Relaxed structures from a DFT study of these cases:
- bis(ethylbenzene)molybdenum adsorbed on a full inhibitor layer of acetic acid (bound by AcOH → C2H3O2* + ½ H2; 7.4 per nm²) on bare W(110)
- the reaction [C2H3O2]* + Mo(PhEt)2 → [C2H3O2]Mo(PhEt)* + PhEt (Mo(PhEt)2 = bis(ethylbenzene)molybdenum) at a full inhibitor layer of acetic acid (bound by AcOH → C2H3O2* + ½ H2; 7.4 per nm²) on bare W(110)
- the reaction Mo(PhEt)2 → C16H19Mo* + H* (by C-H scission; Mo(PhEt)2 = bis(ethylbenzene)molybdenum) at a full inhibitor layer of acetic acid (bound by AcOH → C2H3O2* + ½ H2; 7.4 per nm²) on bare W(110)
- bis(ethylbenzene)molybdenum adsorbed on a full inhibitor layer of acetic acid (bound by AcOH → C2H3O2* + ½ H2; 7.4 per nm²), less one molecule per cell, on bare W(110)
- the reaction Mo(PhEt)2 → C16H19Mo* + H* (by C-H scission; Mo(PhEt)2 = bis(ethylbenzene)molybdenum) at a full inhibitor layer of acetic acid (bound by AcOH → C2H3O2* + ½ H2; 7.4 per nm²), less one molecule per cell, on bare W(110)
- the reaction [C2H3O2]* + Mo(PhEt)2 → [C2H3O2]Mo(PhEt)* + PhEt (Mo(PhEt)2 = bis(ethylbenzene)molybdenum) at a full inhibitor layer of acetic acid (bound by AcOH → C2H3O2* + ½ H2; 7.4 per nm²), less one molecule per cell, on bare W(110)

They can include metastable forms and reference structures, such as a clean host or a free molecule. Learned potentials proposed many of the starting structures, and made any amorphous part.

A slab (C36H50MoO20W84), relaxed in r2SCAN+rVV10 with the first 42 atoms held:
191
Lattice="12.9382 0 0 -5.9863 11.47 0 0 0 32.5" pbc="T T F"
W 3.862 0.273 6
W 11.586 0.819 6
W 6.373 1.365 6
W 1.159 1.912 6
W 8.883 2.458 6
W 3.669 3.004 6
W -1.545 3.55 6
W 6.179 4.096 6
W 0.965 4.643 6
W 8.69 5.189 6
W 3.476 5.735 6
W -1.738 6.281 6
W 5.986 6.827 6
W 0.772 7.374 6
W 8.497 7.92 6
W 3.283 8.466 6
W -1.931 9.012 6
W 5.793 9.558 6
W 0.579 10.104 6
W -4.635 10.651 6
W 3.09 11.197 6
W 0 0 8.235
W 7.724 0.546 8.235
W 2.51 1.092 8.235
W 10.235 1.639 8.235
W 5.021 2.185 8.235
W -0.193 2.731 8.235
W 7.531 3.277 8.235
W 2.317 3.823 8.235
W 10.042 4.37 8.235
W 4.828 4.916 8.235
W -0.386 5.462 8.235
W 7.338 6.008 8.235
W 2.124 6.554 8.235
W -3.09 7.101 8.235
W 4.635 7.647 8.235
W -0.579 8.193 8.235
W 7.145 8.739 8.235
W 1.931 9.285 8.235
W -3.283 9.832 8.235
W 4.441 10.378 8.235
W -0.772 10.924 8.235
W 3.858 0.273 10.469
W 11.591 0.816 10.47
W 6.375 1.364 10.484
W 1.156 1.919 10.471
W 8.888 2.456 10.466
W 3.67 3.005 10.458
W -1.552 3.548 10.467
W 6.18 4.088 10.466
W 0.966 4.639 10.468
W 8.684 5.19 10.462
W 3.477 5.735 10.467
W -1.736 6.284 10.464
W 5.973 6.812 10.451
W 0.771 7.37 10.48
W 8.495 7.923 10.458
W 3.279 8.465 10.464
W -1.929 9.014 10.454
W 5.798 9.562 10.464
W 0.578 10.108 10.465
W -4.62 10.671 10.455
W 3.093 11.194 10.458
W 7.154 8.749 12.537
W 12.93 -0.001 12.681
W 7.736 0.534 12.686
W 2.528 1.079 12.678
W 10.218 1.646 12.677
W 5.013 2.199 12.684
W -0.18 2.724 12.677
W 7.512 3.293 12.668
W 2.317 3.837 12.685
W 10.036 4.36 12.671
W 4.812 4.935 12.677
W -0.414 5.469 12.668
W 7.345 6.013 12.657
W 2.116 6.551 12.673
W -3.11 7.114 12.658
W 4.677 7.652 12.664
W -0.592 8.191 12.682
W 1.957 9.269 12.663
W -3.292 9.831 12.686
W 4.45 10.367 12.685
W -0.755 10.901 12.664
O 7.303 3.225 14.738
O 2.106 3.708 14.749
O 4.884 5.219 14.745
O -0.472 5.684 14.744
O -3.299 7.008 14.739
O 1.97 9.038 14.732
O -0.553 10.967 14.729
O 7.498 0.34 14.774
O 2.518 0.823 14.756
O 10.24 1.898 14.754
O 5.237 2.384 14.765
O 0.043 2.853 14.756
O 9.994 4.116 14.755
O 7.531 6.294 14.759
O 2.14 6.814 14.769
O 4.794 7.451 14.771
O -0.662 7.906 14.764
O -3.293 10.068 14.765
O 4.627 10.502 14.758
O 6.726 11.259 14.778
C 6.257 2.854 15.346
C 1.081 3.275 15.348
C 8.571 6.717 15.345
C -0.65 6.782 15.347
C 2.103 7.943 15.346
C 0.497 11.315 15.346
C 10.103 3.005 15.351
C 4.88 6.328 15.352
C 5.659 10.902 15.364
C -3.357 11.184 15.358
C 6.27 2.972 16.836
C 10.094 3.004 16.848
C 1.081 3.281 16.842
C 4.997 6.285 16.844
C -0.861 6.718 16.828
C 8.51 6.941 16.826
C 2.236 8.015 16.834
C 0.494 11.114 16.829
C 5.639 10.916 16.862
C -3.322 11.194 16.853
H -1.659 6.003 17.034
H 0.144 10.102 17.034
H 6.588 3.976 17.113
H 5.988 5.916 17.104
H 7.628 7.54 17.061
H 3.043 8.708 17.077
H 12.075 0.369 17.231
H 3.092 0.66 17.212
H 9.829 2.018 17.226
H 0.677 2.342 17.222
H 7.004 2.278 17.247
H 11.098 3.259 17.202
H 2.084 3.447 17.229
H 9.398 3.755 17.219
H 0.43 4.089 17.184
H 4.267 5.579 17.246
H -3.536 7.454 17.171
H -1.122 7.697 17.227
H 6.231 10.077 17.24
H -2.751 10.344 17.223
H 4.617 10.824 17.226
H -4.346 11.117 17.231
H 5.764 0.325 17.292
H 5.287 2.763 17.252
H 8.409 5.986 17.349
H 0.043 6.355 17.321
H 2.44 7.037 17.258
H 4.858 7.27 17.283
H 1.321 8.414 17.272
H 1.485 11.269 17.251
H 3.583 2.481 18.742
H 1.827 5.545 18.777
H 1.492 1.25 19.335
H -0.29 4.352 19.362
H 5.369 4.014 19.485
H 4.045 6.297 19.516
H 6.407 1.706 19.571
H 2.58 8.366 19.665
C 3.335 2.306 19.784
C 1.557 5.404 19.818
H 7.569 2.961 20.02
C 2.147 1.613 20.119
C 0.36 4.722 20.147
H 4.271 8.711 20.052
C 6.639 2.471 20.315
C 5.493 3.479 20.432
C 3.382 8.165 20.377
C 3.66 6.663 20.472
C 4.199 2.809 20.794
C 2.428 5.884 20.832
Mo 2.102 3.647 21.149
H 5.737 4.23 21.189
H 4.438 6.476 21.218
H 6.807 1.964 21.267
H 3.073 8.565 21.345
C 1.807 1.411 21.479
C 0.022 4.507 21.506
H 0.89 0.896 21.738
H -0.887 3.976 21.761
C 3.849 2.591 22.153
C 2.071 5.668 22.19
C 2.662 1.899 22.498
C 0.879 4.982 22.529
H 4.495 2.976 22.935
H 2.734 6.019 22.975
H 2.401 1.757 23.54
H 0.628 4.812 23.569

A slab (C36H50MoO20W84), relaxed in r2SCAN+rVV10 with the first 42 atoms held:
191
Lattice="12.9382 0 0 -5.9863 11.47 0 0 0 32.5" pbc="T T F"
W 3.862 0.273 6
W 11.586 0.819 6
W 6.373 1.365 6
W 1.159 1.912 6
W 8.883 2.458 6
W 3.669 3.004 6
W -1.545 3.55 6
W 6.179 4.096 6
W 0.965 4.643 6
W 8.69 5.189 6
W 3.476 5.735 6
W -1.738 6.281 6
W 5.986 6.827 6
W 0.772 7.374 6
W 8.497 7.92 6
W 3.283 8.466 6
W -1.931 9.012 6
W 5.793 9.558 6
W 0.579 10.104 6
W -4.635 10.651 6
W 3.09 11.197 6
W 0 0 8.235
W 7.724 0.546 8.235
W 2.51 1.092 8.235
W 10.235 1.639 8.235
W 5.021 2.185 8.235
W -0.193 2.731 8.235
W 7.531 3.277 8.235
W 2.317 3.823 8.235
W 10.042 4.37 8.235
W 4.828 4.916 8.235
W -0.386 5.462 8.235
W 7.338 6.008 8.235
W 2.124 6.554 8.235
W -3.09 7.101 8.235
W 4.635 7.647 8.235
W -0.579 8.193 8.235
W 7.145 8.739 8.235
W 1.931 9.285 8.235
W -3.283 9.832 8.235
W 4.441 10.378 8.235
W -0.772 10.924 8.235
W 3.858 0.273 10.469
W 11.591 0.816 10.47
W 6.375 1.364 10.484
W 1.156 1.919 10.471
W 8.888 2.456 10.466
W 3.67 3.005 10.458
W -1.552 3.548 10.467
W 6.18 4.088 10.466
W 0.966 4.639 10.467
W 8.684 5.19 10.462
W 3.477 5.735 10.467
W -1.736 6.284 10.464
W 5.973 6.812 10.451
W 0.771 7.37 10.479
W 8.495 7.922 10.458
W 3.279 8.465 10.464
W -1.929 9.014 10.454
W 5.798 9.562 10.464
W 0.578 10.109 10.465
W -4.62 10.671 10.455
W 3.093 11.193 10.458
W 7.154 8.749 12.537
W 12.93 -0.001 12.681
W 7.736 0.534 12.686
W 2.529 1.08 12.679
W 10.219 1.646 12.676
W 5.013 2.199 12.685
W -0.18 2.724 12.677
W 7.513 3.293 12.668
W 2.317 3.836 12.685
W 10.036 4.36 12.671
W 4.811 4.935 12.677
W -0.414 5.468 12.667
W 7.345 6.012 12.657
W 2.116 6.551 12.673
W -3.11 7.114 12.658
W 4.677 7.652 12.664
W -0.592 8.191 12.682
W 1.957 9.269 12.664
W -3.293 9.83 12.686
W 4.45 10.367 12.685
W -0.755 10.901 12.664
O 7.305 3.226 14.737
O 2.104 3.71 14.749
O 4.883 5.22 14.746
O -0.471 5.682 14.74
O -3.3 7.006 14.74
O 1.969 9.036 14.733
O -0.553 10.967 14.73
O 7.498 0.339 14.776
O 2.519 0.823 14.756
O 10.24 1.898 14.752
O 5.239 2.385 14.767
O 0.042 2.856 14.756
O 9.994 4.116 14.757
O 7.53 6.29 14.758
O 2.14 6.812 14.768
O 4.793 7.451 14.771
O -0.664 7.904 14.766
O -3.292 10.067 14.764
O 4.626 10.504 14.757
O 6.724 11.264 14.779
C 6.259 2.857 15.347
C 1.079 3.279 15.348
C 8.57 6.711 15.345
C -0.652 6.778 15.346
C 2.1 7.94 15.346
C 0.497 11.314 15.347
C 10.101 3.004 15.351
C 4.878 6.329 15.353
C 5.656 10.909 15.364
C -3.358 11.183 15.357
C 6.271 2.982 16.836
C 10.087 2.983 16.848
C 1.078 3.279 16.842
C 4.992 6.289 16.845
C -0.866 6.708 16.826
C 8.505 6.932 16.826
C 2.224 8.01 16.835
C 0.493 11.113 16.83
C 5.628 10.935 16.862
C -3.329 11.191 16.852
H -1.657 5.984 17.027
H 0.129 10.106 17.036
H 6.605 3.982 17.108
H 5.982 5.917 17.108
H 7.64 7.557 17.055
H 3.034 8.697 17.085
H 12.08 0.382 17.227
H 3.079 0.656 17.216
H 9.592 2.08 17.203
H 0.787 2.294 17.213
H 11.121 2.966 17.206
H 2.057 3.549 17.232
H 9.593 3.871 17.24
H 0.337 4 17.193
H 4.259 5.586 17.248
H -3.529 7.417 17.18
H -1.136 7.682 17.229
H 6.201 10.087 17.25
H -2.758 10.341 17.224
H 4.603 10.865 17.22
H -4.355 11.108 17.223
H 5.774 0.335 17.295
H 6.995 2.28 17.252
H 5.285 2.789 17.252
H 8.37 5.979 17.345
H 0.04 6.349 17.318
H 2.417 7.03 17.26
H 4.856 7.275 17.28
H 1.309 8.417 17.265
H 1.487 11.253 17.251
H 3.547 2.521 18.734
H 1.678 5.537 18.783
H 1.498 1.23 19.34
H -0.389 4.264 19.384
H 5.285 4.1 19.452
H 3.875 6.371 19.507
H 6.415 1.834 19.609
H 2.355 8.39 19.664
C 3.309 2.344 19.778
C 1.421 5.384 19.826
H 7.523 3.154 20.007
C 2.146 1.614 20.12
H 4.026 8.791 20.082
C 0.253 4.657 20.164
C 6.616 2.634 20.324
C 5.427 3.593 20.411
C 3.153 8.209 20.387
C 3.483 6.717 20.468
C 4.161 2.876 20.783
C 2.282 5.895 20.834
Mo 2.041 3.645 21.151
H 5.634 4.372 21.152
H 4.274 6.553 21.206
H 6.81 2.169 21.293
H 2.814 8.585 21.354
C 1.82 1.403 21.482
C -0.065 4.427 21.525
H 0.922 0.858 21.748
H -0.948 3.857 21.787
C 3.828 2.647 22.145
C 1.944 5.665 22.194
C 2.666 1.916 22.496
C 0.781 4.936 22.541
H 4.464 3.056 22.923
H 2.601 6.038 22.974
H 2.414 1.768 23.539
H 0.548 4.751 23.584

A slab (C20H30O20W84), relaxed in r2SCAN+rVV10 with the first 42 atoms held:
154
Lattice="12.9382 0 0 -5.9863 11.47 0 0 0 25" pbc="T T F"
W 3.862 0.273 6
W 11.586 0.819 6
W 6.373 1.365 6
W 1.159 1.912 6
W 8.883 2.458 6
W 3.669 3.004 6
W -1.545 3.55 6
W 6.179 4.096 6
W 0.965 4.643 6
W 8.69 5.189 6
W 3.476 5.735 6
W -1.738 6.281 6
W 5.986 6.827 6
W 0.772 7.374 6
W 8.497 7.92 6
W 3.283 8.466 6
W -1.931 9.012 6
W 5.793 9.558 6
W 0.579 10.104 6
W -4.635 10.651 6
W 3.09 11.197 6
W 0 0 8.235
W 7.724 0.546 8.235
W 2.51 1.092 8.235
W 10.235 1.639 8.235
W 5.021 2.185 8.235
W -0.193 2.731 8.235
W 7.531 3.277 8.235
W 2.317 3.823 8.235
W 10.042 4.37 8.235
W 4.828 4.916 8.235
W -0.386 5.462 8.235
W 7.338 6.008 8.235
W 2.124 6.554 8.235
W -3.09 7.101 8.235
W 4.635 7.647 8.235
W -0.579 8.193 8.235
W 7.145 8.739 8.235
W 1.931 9.285 8.235
W -3.283 9.832 8.235
W 4.441 10.378 8.235
W -0.772 10.924 8.235
W 3.859 0.273 10.469
W 11.591 0.817 10.47
W 6.376 1.364 10.484
W 1.156 1.919 10.472
W 8.888 2.456 10.467
W 3.67 3.005 10.459
W -1.552 3.548 10.467
W 6.179 4.088 10.467
W 0.966 4.639 10.467
W 8.683 5.189 10.462
W 3.477 5.734 10.467
W -1.736 6.283 10.464
W 5.973 6.812 10.451
W 0.771 7.37 10.479
W 8.495 7.922 10.457
W 3.278 8.465 10.463
W -1.928 9.014 10.453
W 5.798 9.562 10.463
W 0.578 10.109 10.466
W -4.62 10.671 10.454
W 3.093 11.193 10.458
W 7.154 8.75 12.536
W 12.93 0 12.68
W 7.736 0.534 12.685
W 2.528 1.079 12.678
W 10.219 1.647 12.676
W 5.012 2.199 12.687
W -0.179 2.725 12.68
W 7.51 3.293 12.674
W 2.316 3.836 12.687
W 10.034 4.36 12.671
W 4.811 4.936 12.68
W -0.414 5.467 12.666
W 7.345 6.012 12.657
W 2.116 6.549 12.671
W -3.109 7.114 12.655
W 4.676 7.653 12.662
W -0.591 8.191 12.681
W 1.958 9.267 12.666
W -3.293 9.831 12.685
W 4.449 10.368 12.683
W -0.755 10.901 12.664
O 7.297 3.223 14.747
O 4.884 5.227 14.75
O -0.473 5.681 14.739
O -3.297 7.01 14.735
O 1.971 9.028 14.739
O -0.551 10.966 14.729
O 7.501 0.336 14.772
O 2.518 0.823 14.755
O 10.24 1.899 14.753
O 5.231 2.383 14.77
O 0.045 2.852 14.764
O 2.107 3.706 14.751
O 9.991 4.116 14.754
O 7.531 6.301 14.758
O 2.14 6.805 14.765
O 4.793 7.459 14.765
O -0.664 7.903 14.765
O -3.292 10.067 14.764
O 4.626 10.504 14.754
O 6.725 11.26 14.777
C 8.573 6.725 15.342
C -0.654 6.777 15.344
C 2.097 7.929 15.348
C 0.501 11.31 15.344
C 6.249 2.854 15.354
C 10.1 3.006 15.35
C 1.087 3.266 15.353
C 4.882 6.339 15.352
C 5.657 10.905 15.361
C -3.357 11.183 15.356
C 6.25 2.984 16.846
C 10.086 3.002 16.846
C 1.108 3.242 16.85
C 5.014 6.311 16.843
C -0.876 6.706 16.823
C 8.511 6.959 16.821
C 2.211 7.987 16.84
C 0.504 11.101 16.825
C 5.632 10.923 16.858
C -3.324 11.192 16.852
H -1.677 5.992 17.017
H 0.145 10.092 17.025
H 6.572 3.989 17.112
H 6.007 5.941 17.091
H 7.634 7.566 17.051
H 3.029 8.66 17.101
H 12.074 0.373 17.226
H 3.085 0.658 17.213
H 9.802 2.02 17.219
H 0.716 2.291 17.211
H 11.092 3.237 17.206
H 2.122 3.398 17.214
H 9.402 3.764 17.216
H 0.463 4.039 17.227
H -3.532 7.47 17.162
H -1.138 7.683 17.224
H 6.217 10.081 17.241
H -2.75 10.342 17.218
H 4.609 10.839 17.217
H -4.348 11.109 17.227
H 1.499 11.243 17.241
H 5.785 0.318 17.296
H 6.978 2.29 17.27
H 5.262 2.786 17.256
H 4.288 5.617 17.266
H 0.024 6.337 17.317
H 2.385 6.999 17.259
H 4.888 7.303 17.268
H 1.299 8.405 17.264
H 8.404 6.009 17.352
